Relaxed structures: R-3c LaAlO3(11-20) on P-4m2 AlInAs2(100) [zincblende (110)]

2 cells of LaAlO3(11-20) on 3 of AlInAs2(100), with [2-201] along [011]; the film is strained by −4.5% and −5.0% in the plane and +2.8% along its normal. The learned potential PET-MAD placed the film on the substrate, for up to three pairs of terminations. DFT then relaxed up to 6 Å on each side of the interface, with the rest of the substrate held and the rest of the film rigid, and the same atoms of each slab alone.

The strained slab of R-3c LaAlO3(11-20) alone (28 Al, 28 La and 84 O atoms), relaxed in r2SCAN+rVV10:
140
Lattice="4.1398 5.8982 0 -8.2796 5.8982 0 0 0 32" pbc="T T F"
O 1.883 2.828 6.631
O -2.257 5.777 6.632
O 2.346 6.785 6.631
O -1.794 9.735 6.631
O -2.026 3.332 7.467
O -6.165 6.281 7.467
La 0.044 1.857 7.554
La -4.096 4.806 7.554
La 2.114 4.807 7.702
La -2.026 7.756 7.702
Al -1.164 4.898 7.801
O 0.044 6.281 7.751
Al 1.253 7.664 7.801
Al -5.304 7.847 7.801
O -4.096 9.23 7.751
Al -2.887 10.613 7.801
O 0.041 3.954 8.914
O -4.098 6.903 8.914
O 0.047 8.608 8.914
O -4.093 11.557 8.914
O -2.004 5.402 9.299
O 2.093 7.159 9.299
O -6.144 8.352 9.299
O -2.047 10.108 9.299
O 2.114 4.806 10.309
O -2.026 7.755 10.309
La -2.026 3.332 10.533
Al 1.079 3.334 10.487
La -6.166 6.281 10.533
Al -3.061 6.284 10.487
La 0.044 6.281 10.472
Al 3.149 6.278 10.487
La -4.096 9.23 10.472
Al -0.991 9.227 10.487
O 0.044 1.858 10.672
O -4.096 4.806 10.672
O 0.05 4.199 11.786
O -4.089 7.148 11.786
O 0.037 8.364 11.786
O -4.102 11.313 11.786
O -2.017 5.684 11.96
O 2.105 6.879 11.96
O -6.157 8.633 11.96
O -2.035 9.828 11.96
O -2.026 3.331 13.067
O -6.165 6.28 13.067
La 0.044 1.859 13.223
La -4.096 4.808 13.223
Al -0.991 4.806 13.252
La 2.113 4.807 13.284
Al -5.131 7.756 13.252
La -2.026 7.756 13.284
Al 1.079 7.755 13.252
Al -3.061 10.704 13.252
O 0.043 6.281 13.436
O -4.097 9.23 13.436
O 0.014 3.952 14.581
O -4.126 6.901 14.581
O 0.076 8.612 14.582
O -4.064 11.561 14.582
O -2.056 5.425 14.672
O 2.144 7.138 14.672
O -6.195 8.374 14.672
O -1.996 10.087 14.672
O 2.114 4.806 15.817
O -2.026 7.755 15.817
La -2.026 3.333 16.034
Al 1.079 3.332 16.002
La -6.166 6.282 16.034
Al -3.061 6.281 16.002
La 0.044 6.282 15.973
Al 3.149 6.281 16.002
La -4.096 9.232 15.973
Al -0.991 9.23 16.002
O 0.043 1.857 16.186
O -4.096 4.807 16.186
O 0.076 4.188 17.332
O -4.064 7.138 17.332
O 0.014 8.376 17.331
O -4.126 11.325 17.331
O -1.996 5.663 17.422
O 2.084 6.9 17.422
O -6.135 8.612 17.422
O -2.056 9.849 17.422
O -2.026 3.331 18.567
O -6.165 6.28 18.567
La 0.044 1.859 18.723
La -4.096 4.808 18.723
Al -0.991 4.806 18.752
La 2.113 4.807 18.784
Al -5.131 7.756 18.752
La -2.026 7.756 18.784
Al 1.079 7.755 18.752
Al -3.061 10.704 18.752
O 0.043 6.281 18.936
O -4.097 9.23 18.936
O 0.038 3.937 20.039
O -4.102 6.886 20.039
O 0.051 8.625 20.041
O -4.088 11.574 20.041
O -2.031 5.42 20.201
O 2.121 7.141 20.199
O -6.171 8.37 20.201
O -2.019 10.091 20.199
O 2.115 4.806 21.325
O -2.025 7.755 21.325
La 0.044 6.282 21.437
La -4.096 9.231 21.437
La -2.026 3.333 21.513
Al 1.084 3.328 21.51
La -6.165 6.282 21.513
Al -3.056 6.277 21.51
Al 3.145 6.284 21.51
Al -0.995 9.233 21.51
O 0.046 1.856 21.664
O -4.094 4.805 21.664
O 0.021 4.206 22.691
O -4.119 7.156 22.691
O 0.068 8.354 22.692
O -4.072 11.303 22.692
O -2.025 5.657 23.065
O 2.115 6.908 23.065
O -6.164 8.606 23.065
O -2.025 9.857 23.065
O -2.026 3.332 24.248
Al -0.819 4.718 24.184
O -6.166 6.282 24.248
Al -4.959 7.667 24.184
Al 0.91 7.844 24.185
Al -3.229 10.793 24.185
La 0.045 1.858 24.282
La -4.095 4.807 24.282
La 2.115 4.807 24.426
La -2.024 7.756 24.426
O 0.047 6.28 24.533
O -4.093 9.229 24.533
O 0.276 3.836 25.36
O 3.952 5.775 25.36
O -3.864 6.786 25.36
O -0.187 8.724 25.36

The interface (46 Al, 36 As, 18 In, 28 La and 84 O atoms), relaxed in r2SCAN+rVV10:
212
Lattice="4.1398 5.8982 0 -8.2796 5.8982 0 0 0 57.6" pbc="T T F"
As -2.072 4.077 7.168
As 2.068 4.076 7.168
As -2.072 9.975 7.168
In -4.142 5.458 7.822
In -0.002 5.458 7.822
In -4.142 11.356 7.822
Al -2.068 2.947 9.35
Al -6.208 8.846 9.35
Al -2.068 8.846 9.35
As 0.001 1.599 9.414
As -4.139 7.498 9.414
As 0.001 7.498 9.414
As -2.066 4.267 11.471
As 2.074 4.267 11.471
In -4.136 5.884 11.51
In 0.004 5.884 11.51
As -2.066 10.165 11.471
In -4.136 11.782 11.51
As 0 1.601 13.555
Al -2.07 2.949 13.555
Al 2.07 2.949 13.555
As -4.14 7.499 13.555
As 0 7.499 13.555
Al -2.07 8.847 13.555
In 0 0 15.625
As -2.07 4.297 15.625
As 2.07 4.297 15.625
In -4.14 5.898 15.625
In 0 5.898 15.625
As -2.07 10.195 15.625
As 0 1.601 17.695
Al -2.07 2.949 17.695
Al 2.07 2.949 17.695
As -4.14 7.499 17.695
As 0 7.499 17.695
Al -2.07 8.847 17.695
In 0 0 19.765
As -2.07 4.297 19.765
As 2.07 4.297 19.765
In -4.14 5.898 19.765
In 0 5.898 19.765
As -2.07 10.195 19.765
As 0 1.601 21.835
Al -2.07 2.949 21.835
Al 2.07 2.949 21.835
As -4.14 7.499 21.835
As 0 7.499 21.835
Al -2.07 8.847 21.835
In 0 0 23.905
As -2.07 4.297 23.905
As 2.07 4.297 23.905
In -4.14 5.898 23.905
In 0 5.898 23.905
As -2.07 10.195 23.905
As 0.003 7.499 25.926
Al -2.042 8.851 25.947
As -0.042 1.63 25.958
Al -2.101 2.988 26.006
As -4.106 7.495 26.045
Al -6.215 8.826 25.965
As -6.136 4.47 27.868
In -4.165 11.725 27.927
As 1.967 4.337 27.982
In -0.164 5.894 27.962
As -2.083 4.187 28.189
In -4.008 5.985 28.225
As -0.275 7.625 29.853
Al -6.268 8.758 29.913
Al -2.119 2.357 29.957
Al -2.091 9.279 30.005
As 0.072 1.212 30.171
As -4.05 7.712 30.285
O -6.265 4.549 31.415
O 2.056 3.449 31.593
O -2.273 2.258 31.751
O -1.809 6.026 31.887
La -6.236 7.004 32.63
O -4.207 5.509 32.739
La -4.186 9.995 32.738
O 2.011 5.651 32.814
Al -3.079 6.94 32.802
La -0.046 7.07 32.809
Al -1.139 1.303 32.867
O -0.036 2.727 32.882
Al -5.303 4.135 32.931
Al 1.086 4.088 32.969
La -2.109 4.172 33.019
O -2.096 8.485 32.972
O 0.053 0.433 34.01
O -4.332 7.78 33.986
O -4.138 3.381 34.172
O -6.202 4.917 34.245
O -0.073 4.919 34.168
O 1.977 3.395 34.32
O -2.015 1.885 34.385
O -2.28 6.341 34.437
O -4.164 10.008 35.394
O -0.058 7.083 35.542
Al -3.146 2.62 35.64
La -0.027 2.646 35.619
Al -7.293 5.583 35.561
La -4.208 5.601 35.629
La 2.024 5.609 35.583
La -2.114 8.532 35.572
Al -5.215 8.558 35.568
O -2.1 4.113 35.723
Al -1.09 5.633 35.652
O -6.264 7.076 35.726
O -0.12 0.362 36.93
O -4.111 7.874 36.928
O -2.183 1.842 37.028
O -4.243 3.335 36.975
O 2.117 3.467 36.998
O -6.336 4.782 36.983
O 0.024 4.919 36.971
O -2.042 6.396 37.047
O -0.045 2.65 38.173
O -4.184 5.599 38.173
La -2.115 4.126 38.329
La -6.255 7.075 38.329
Al -1.08 1.176 38.358
Al -5.22 4.125 38.358
Al 0.99 4.125 38.358
Al -3.15 7.074 38.358
La -0.045 7.075 38.39
La -4.185 10.024 38.39
O 2.024 5.6 38.542
O -2.115 8.549 38.542
O -2.083 2.032 39.689
O 1.995 3.271 39.688
O -6.223 4.981 39.689
O -2.145 6.22 39.688
O -0.014 0.558 39.778
O -4.154 3.507 39.778
O -0.075 4.744 39.779
O -4.214 7.693 39.779
O -0.045 7.073 40.924
O -4.184 10.023 40.924
Al -3.15 2.65 41.108
La -0.045 2.651 41.14
Al -7.29 5.599 41.108
La -4.185 5.6 41.14
Al -1.08 5.599 41.108
La 2.025 5.601 41.079
Al -5.22 8.549 41.108
La -2.115 8.55 41.079
O -2.115 4.125 41.292
O -6.255 7.074 41.292
O -2.145 1.796 42.438
O 2.057 3.507 42.439
O -6.285 4.745 42.438
O -2.083 6.456 42.439
O -0.075 0.32 42.529
O -4.214 3.269 42.529
O -0.014 4.981 42.528
O -4.154 7.931 42.528
O -0.045 2.65 43.674
O -4.184 5.599 43.674
La -2.115 4.126 43.829
La -6.255 7.075 43.829
Al -1.08 1.176 43.858
Al -5.22 4.125 43.858
Al 0.99 4.125 43.858
Al -3.15 7.074 43.858
La -0.045 7.075 43.89
La -4.185 10.024 43.89
O 2.024 5.6 44.042
O -2.115 8.549 44.042
O 0.052 0.51 45.184
O -4.088 3.459 45.184
O -0.14 4.787 45.186
O -4.28 7.737 45.186
O -2.028 1.979 45.268
O 1.942 3.322 45.265
O -6.168 4.928 45.268
O -2.198 6.272 45.265
O -0.042 7.072 46.434
O -4.182 10.021 46.434
La 2.026 5.601 46.545
La -2.114 8.55 46.545
Al -3.15 2.651 46.613
La -0.044 2.652 46.618
Al -7.29 5.6 46.613
La -4.184 5.601 46.618
Al -1.078 5.597 46.613
Al -5.218 8.546 46.613
O -2.115 4.125 46.769
O -6.255 7.074 46.769
O -0.174 0.41 47.813
O -4.313 3.359 47.813
O 0.085 4.887 47.812
O -4.055 7.836 47.812
O -2.205 1.872 48.155
O 2.122 3.429 48.157
O -6.345 4.821 48.155
O -2.018 6.378 48.157
Al -0.934 1.041 49.299
Al -5.073 3.99 49.299
Al 0.849 4.259 49.298
Al -3.291 7.208 49.298
O -0.042 2.649 49.38
La -2.112 4.125 49.378
O -4.182 5.598 49.38
La -6.252 7.074 49.378
La -0.043 7.075 49.528
La -4.182 10.024 49.528
O 2.026 5.601 49.633
O -2.114 8.55 49.633
O -3.883 3.233 50.471
O -0.344 5.015 50.469
O -8.023 6.182 50.471
O -4.484 7.964 50.469

The strained slab of R-3c LaAlO3(11-20) alone (28 Al, 28 La and 84 O atoms), relaxed in r2SCAN+rVV10:
140
Lattice="4.1398 5.8982 0 -8.2796 5.8982 0 0 0 32" pbc="T T F"
O -2.423 2.093 6.627
O -6.563 5.042 6.627
O -1.821 6.216 6.626
O -5.961 9.165 6.626
O -0.053 2.68 7.469
O -4.192 5.629 7.469
La -2.122 4.155 7.554
La -6.262 7.104 7.554
O 2.018 5.629 7.73
La -0.052 7.104 7.707
O -2.122 8.578 7.73
La -4.192 10.053 7.707
Al -1.234 1.343 7.793
Al 1.129 4.017 7.793
Al -5.374 4.292 7.793
Al -3.011 6.966 7.793
O 0.043 0.515 8.931
O -4.097 3.464 8.931
O -0.148 4.846 8.931
O -4.288 7.795 8.931
O -1.991 1.977 9.281
O 1.885 3.383 9.281
O -6.131 4.926 9.281
O -2.254 6.333 9.281
O -0.053 7.104 10.31
O -4.193 10.053 10.31
Al -3.153 2.674 10.489
La -0.053 2.68 10.532
Al -7.293 5.623 10.489
La -4.193 5.629 10.532
Al -1.092 5.635 10.489
La 2.017 5.629 10.471
Al -5.232 8.584 10.489
La -2.123 8.578 10.471
O -2.123 4.154 10.672
O -6.263 7.103 10.672
O -0.141 0.398 11.829
O -4.281 3.347 11.829
O 0.035 4.962 11.829
O -4.105 7.912 11.829
O -2.222 1.861 11.916
O 2.116 3.5 11.916
O -6.362 4.81 11.917
O -2.024 6.449 11.916
O -0.053 2.679 13.067
O -4.193 5.629 13.067
La -2.124 4.156 13.222
La -6.263 7.105 13.222
Al -1.088 1.205 13.251
Al -5.228 4.154 13.251
Al 0.982 4.155 13.251
Al -3.158 7.104 13.251
La -0.054 7.104 13.283
La -4.194 10.054 13.283
O 2.016 5.629 13.435
O -2.124 8.578 13.435
O -2.091 2.062 14.582
O 1.986 3.3 14.581
O -6.231 5.011 14.582
O -2.153 6.249 14.581
O -0.023 0.588 14.671
O -4.163 3.537 14.671
O -0.083 4.774 14.672
O -4.223 7.723 14.672
O -0.053 7.103 15.817
O -4.193 10.052 15.817
Al -3.158 2.68 16.001
La -0.054 2.681 16.033
Al -7.298 5.629 16.001
La -4.194 5.63 16.033
Al -1.088 5.629 16.001
La 2.016 5.631 15.972
Al -5.228 8.578 16.001
La -2.124 8.58 15.972
O -2.124 4.155 16.185
O -6.263 7.104 16.185
O -2.153 1.826 17.331
O 2.049 3.536 17.332
O -6.293 4.775 17.331
O -2.091 6.486 17.332
O -0.083 0.35 17.422
O -4.223 3.299 17.422
O -0.023 5.011 17.421
O -4.163 7.96 17.421
O -0.053 2.679 18.567
O -4.193 5.629 18.567
La -2.124 4.156 18.722
La -6.263 7.105 18.722
Al -1.088 1.205 18.751
Al -5.228 4.154 18.751
Al 0.982 4.155 18.751
Al -3.158 7.104 18.751
La -0.054 7.104 18.783
La -4.194 10.054 18.783
O 2.016 5.629 18.935
O -2.124 8.578 18.935
O 0.043 0.54 20.077
O -4.097 3.489 20.077
O -0.149 4.817 20.079
O -4.288 7.766 20.079
O -2.036 2.008 20.161
O 1.933 3.352 20.158
O -6.176 4.957 20.161
O -2.206 6.301 20.158
O -0.051 7.102 21.327
O -4.19 10.051 21.327
La 2.018 5.631 21.438
La -2.122 8.58 21.438
Al -3.158 2.681 21.506
La -0.053 2.682 21.512
Al -7.298 5.63 21.506
La -4.192 5.631 21.512
Al -1.086 5.627 21.506
Al -5.226 8.576 21.506
O -2.123 4.155 21.662
O -6.263 7.104 21.662
O -0.182 0.439 22.706
O -4.322 3.388 22.706
O 0.077 4.917 22.705
O -4.063 7.866 22.705
O -2.213 1.902 23.048
O 2.113 3.458 23.05
O -6.353 4.851 23.048
O -2.026 6.407 23.05
Al -0.942 1.071 24.192
Al -5.082 4.02 24.192
Al 0.841 4.288 24.191
Al -3.299 7.237 24.191
O -0.05 2.679 24.273
La -2.12 4.155 24.271
O -4.19 5.628 24.273
La -6.26 7.104 24.271
La -0.051 7.104 24.422
La -4.191 10.054 24.422
O 2.017 5.631 24.527
O -2.122 8.58 24.527
O -3.891 3.262 25.364
O -0.352 5.045 25.363
O -8.031 6.211 25.364
O -4.492 7.994 25.363

The interface (46 Al, 36 As, 18 In, 28 La and 84 O atoms), relaxed in r2SCAN+rVV10:
212
Lattice="4.1398 5.8982 0 -8.2796 5.8982 0 0 0 57.6" pbc="T T F"
As -2.072 4.077 7.048
As 2.068 4.076 7.048
As -2.072 9.975 7.048
In -4.142 5.458 7.703
In -0.002 5.458 7.703
In -4.142 11.356 7.703
Al -2.068 2.947 9.23
Al -6.208 8.846 9.23
Al -2.068 8.846 9.23
As 0.001 1.599 9.294
As -4.139 7.498 9.294
As 0.001 7.498 9.294
As -2.066 4.267 11.352
As 2.074 4.267 11.352
In -4.136 5.884 11.39
In 0.004 5.884 11.39
As -2.066 10.165 11.352
In -4.136 11.782 11.39
As 0 1.601 13.435
Al -2.07 2.949 13.435
Al 2.07 2.949 13.435
As -4.14 7.499 13.435
As 0 7.499 13.435
Al -2.07 8.847 13.435
In 0 0 15.505
As -2.07 4.297 15.505
As 2.07 4.297 15.505
In -4.14 5.898 15.505
In 0 5.898 15.505
As -2.07 10.195 15.505
As 0 1.601 17.575
Al -2.07 2.949 17.575
Al 2.07 2.949 17.575
As -4.14 7.499 17.575
As 0 7.499 17.575
Al -2.07 8.847 17.575
In 0 0 19.645
As -2.07 4.297 19.645
As 2.07 4.297 19.645
In -4.14 5.898 19.645
In 0 5.898 19.645
As -2.07 10.195 19.645
As 0 1.601 21.715
Al -2.07 2.949 21.715
Al 2.07 2.949 21.715
As -4.14 7.499 21.715
As 0 7.499 21.715
Al -2.07 8.847 21.715
In 0 0 23.785
As -2.07 4.297 23.785
As 2.07 4.297 23.785
In -4.14 5.898 23.785
In 0 5.898 23.785
As -2.07 10.195 23.785
As 0 1.611 25.844
As -4.165 7.507 25.798
Al -2.072 8.799 25.815
Al -2.058 2.95 25.877
Al 2.044 2.994 25.851
As 0.006 7.461 25.944
In -4.075 5.727 27.706
As -2.075 10.192 27.808
As 1.967 4.444 27.907
In -4.106 11.747 27.854
As -1.984 4.209 28.006
In -0.148 6.094 28.239
Al -6.121 8.378 29.308
As -4.068 7.305 29.676
Al -2.379 8.954 29.891
Al -1.923 2.732 30.031
As 0.185 1.344 30.076
As -0.219 7.797 30.343
O -1.37 3.221 31.623
O -2.931 9.282 31.586
O 1.412 5.88 31.909
O -4.974 5.804 32.029
O -5.311 8.425 32.544
La -3.095 6.893 32.582
La 0.929 3.875 32.681
O -1.159 5.45 32.71
La -1.061 0.977 33.002
La -5.193 3.853 33.019
Al -6.092 6.796 33.046
Al 0.079 6.752 32.958
Al -4.104 9.743 32.983
Al -2.05 3.918 33.115
O -7.376 5.463 33.099
O -3.173 2.46 33.213
O 1.081 1.867 34.215
O 2.967 4.529 34.224
O -3.125 4.819 34.235
O -1.147 7.468 34.299
O -3.211 8.914 34.284
O -0.973 3.309 34.382
O 0.89 6 34.424
O -5.206 6.298 34.53
O -1.045 0.952 35.49
O -5.212 3.902 35.51
La -3.145 2.407 35.737
Al -0.002 2.436 35.704
La -7.266 5.383 35.717
Al -4.164 5.393 35.723
La -1.066 5.409 35.742
Al 2.035 5.368 35.694
Al -2.103 8.307 35.686
La -5.203 8.35 35.758
O 1.033 3.888 35.966
O -3.119 6.847 35.974
O 0.974 1.554 37.036
O -3.175 4.505 37.043
O -1.101 3.037 37.126
O 3.148 4.761 37.096
O 1.08 6.226 37.091
O -0.996 7.703 37.106
O -3.077 9.182 37.054
O -5.236 5.98 37.17
O -1.06 5.378 38.292
O -5.2 8.327 38.292
La 1.009 3.905 38.447
La -3.131 6.855 38.447
La -1.061 0.956 38.508
La -5.201 3.905 38.508
Al -2.096 3.904 38.476
Al -6.235 6.853 38.476
Al -0.026 6.853 38.476
Al -4.166 9.802 38.476
O -3.131 2.43 38.66
O -7.271 5.379 38.66
O 1.041 1.811 39.807
O -3.099 4.761 39.807
O 0.979 5.999 39.806
O -3.161 8.948 39.806
O -1.03 3.286 39.896
O 3.05 4.523 39.897
O -5.17 6.235 39.896
O -1.09 7.472 39.897
O -1.06 0.954 41.042
O -5.2 3.904 41.042
La -3.131 2.431 41.197
Al -0.026 2.429 41.226
La -7.271 5.38 41.197
Al -4.166 5.379 41.226
Al 2.044 5.378 41.226
Al -2.096 8.328 41.226
La -1.061 5.379 41.258
La -5.201 8.328 41.258
O 1.009 3.904 41.41
O -3.131 6.853 41.41
O 0.979 1.575 42.556
O -1.09 3.048 42.647
O -3.161 4.524 42.556
O 3.11 4.761 42.646
O -5.23 5.997 42.647
O 1.041 6.235 42.557
O -1.03 7.71 42.646
O -3.098 9.184 42.557
O -1.06 5.378 43.792
O -5.2 8.327 43.792
La 1.009 3.905 43.947
La -3.131 6.855 43.947
La -1.061 0.956 44.008
La -5.201 3.905 44.008
Al -2.096 3.904 43.976
Al -6.235 6.853 43.976
Al -0.026 6.853 43.976
Al -4.166 9.802 43.976
O -3.131 2.43 44.16
O -7.271 5.379 44.16
O 1.076 1.792 45.342
O -0.996 3.259 45.345
O -3.064 4.741 45.342
O 0.979 6.003 45.299
O -5.136 6.209 45.345
O -3.161 8.952 45.299
O 3.039 4.52 45.387
O -1.1 7.469 45.387
O -1.039 0.939 46.528
O -5.179 3.888 46.528
La -3.138 2.44 46.655
Al -0.02 2.422 46.738
La -7.278 5.389 46.655
Al -4.16 5.371 46.738
La -1.068 5.382 46.73
Al 2.058 5.373 46.739
La -5.208 8.331 46.73
Al -2.082 8.322 46.739
O 1.007 3.906 46.901
O -3.133 6.855 46.901
O -1.161 3.094 48.014
O -5.301 6.043 48.014
O 1.023 6.242 47.99
O -3.116 9.191 47.99
O 0.956 1.61 48.16
O -3.184 4.559 48.16
O 3.125 4.738 48.187
O -1.015 7.687 48.187
Al -2.008 3.802 49.426
Al -6.148 6.751 49.426
Al 0.096 6.811 49.419
Al -4.044 9.76 49.419
La 0.976 3.938 49.493
La -3.163 6.887 49.493
O -1.203 5.478 49.557
O -5.343 8.427 49.557
La -1.084 0.987 49.669
La -5.224 3.936 49.669
O -3.291 2.546 49.844
O -7.431 5.495 49.844
O -0.804 3.046 50.588
O 1.209 5.923 50.572
O -4.944 5.995 50.588
O -2.93 8.872 50.572

The strained slab of R-3c LaAlO3(11-20) alone (28 Al, 28 La and 84 O atoms), relaxed in r2SCAN+rVV10:
140
Lattice="4.1398 5.8982 0 -8.2796 5.8982 0 0 0 32" pbc="T T F"
O -0.859 2.97 6.649
O -4.999 5.919 6.649
O 1.271 6.003 6.63
O -2.869 8.951 6.63
O -1.218 5.494 7.36
O -5.357 8.444 7.359
La 0.989 3.933 7.514
La -3.151 6.882 7.513
La -1.088 0.982 7.707
O -3.271 2.529 7.683
La -5.227 3.931 7.707
O -7.411 5.478 7.683
Al -1.967 3.862 7.793
Al 0.065 6.746 7.786
Al -6.107 6.811 7.793
Al -4.074 9.695 7.786
O 1.062 1.802 9.016
O 3.017 4.547 9.046
O -3.077 4.751 9.015
O -1.122 7.496 9.046
O -1.044 3.302 9.229
O 0.904 6.036 9.199
O -5.184 6.251 9.229
O -3.236 8.985 9.199
O -1.058 0.954 10.288
O -5.198 3.904 10.288
La -3.136 2.43 10.477
Al -0.013 2.425 10.479
La -7.276 5.379 10.477
Al -4.152 5.374 10.478
La -1.07 5.39 10.542
Al 2.048 5.373 10.479
La -5.209 8.339 10.543
Al -2.092 8.322 10.479
O 1.029 3.89 10.702
O -3.111 6.839 10.702
O 0.97 1.562 11.823
O -3.17 4.511 11.823
O -1.092 3.043 11.922
O 3.15 4.747 11.875
O -5.232 5.992 11.922
O 1.08 6.218 11.871
O -0.99 7.696 11.874
O -3.06 9.167 11.87
O -1.059 5.378 13.066
O -5.199 8.327 13.066
La 1.01 3.905 13.221
La -3.13 6.854 13.221
La -1.06 0.956 13.282
La -5.199 3.905 13.282
Al -2.094 3.904 13.251
Al -6.234 6.853 13.251
Al -0.025 6.853 13.25
Al -4.164 9.802 13.25
O -3.13 2.429 13.435
O -7.27 5.379 13.435
O 1.043 1.811 14.581
O -3.097 4.76 14.581
O 0.981 5.999 14.58
O -3.159 8.948 14.58
O -1.029 3.286 14.671
O 3.051 4.523 14.671
O -5.169 6.235 14.671
O -1.089 7.472 14.671
O -1.059 0.954 15.816
O -5.199 3.903 15.816
La -3.13 2.431 15.972
Al -0.024 2.429 16
La -7.269 5.38 15.972
Al -4.164 5.378 16
La -1.06 5.379 16.032
Al 2.046 5.378 16.001
La -5.199 8.328 16.032
Al -2.094 8.328 16.001
O 1.01 3.904 16.185
O -3.13 6.853 16.185
O 0.98 1.575 17.33
O -3.159 4.524 17.33
O 1.043 6.235 17.331
O -3.097 9.184 17.331
O -1.089 3.048 17.421
O 3.111 4.761 17.421
O -5.229 5.997 17.421
O -1.029 7.71 17.421
O -1.059 5.378 18.566
O -5.199 8.327 18.566
La 1.01 3.905 18.721
La -3.13 6.854 18.721
La -1.06 0.956 18.782
La -5.199 3.905 18.782
Al -2.094 3.904 18.751
Al -6.234 6.853 18.751
Al -0.025 6.853 18.75
Al -4.164 9.802 18.75
O -3.13 2.429 18.935
O -7.27 5.379 18.935
O 1.077 1.792 20.117
O -0.995 3.259 20.12
O -3.063 4.741 20.117
O 0.98 6.003 20.073
O -5.135 6.208 20.12
O -3.16 8.952 20.073
O 3.041 4.52 20.162
O -1.099 7.469 20.162
O -1.038 0.939 21.302
O -5.178 3.888 21.302
La -3.137 2.44 21.429
La -7.277 5.389 21.429
Al -0.019 2.422 21.512
Al -4.159 5.371 21.512
La -1.066 5.381 21.504
Al 2.06 5.373 21.513
La -5.206 8.331 21.504
Al -2.08 8.322 21.513
O 1.009 3.906 21.676
O -3.131 6.855 21.676
O -1.16 3.094 22.788
O -5.3 6.043 22.788
O 1.025 6.242 22.764
O -3.115 9.191 22.764
O 0.957 1.61 22.934
O -3.183 4.559 22.934
O 3.126 4.738 22.962
O -1.014 7.687 22.962
Al -2.007 3.802 24.201
Al -6.146 6.751 24.201
Al 0.097 6.81 24.194
Al -4.043 9.759 24.194
La 0.978 3.938 24.267
O -1.202 5.478 24.331
La -3.162 6.887 24.267
O -5.341 8.427 24.331
La -1.083 0.987 24.444
La -5.222 3.936 24.444
O -3.29 2.546 24.619
O -7.429 5.495 24.619
O 1.211 5.923 25.347
O -2.929 8.872 25.347
O -0.802 3.046 25.362
O -4.942 5.995 25.362
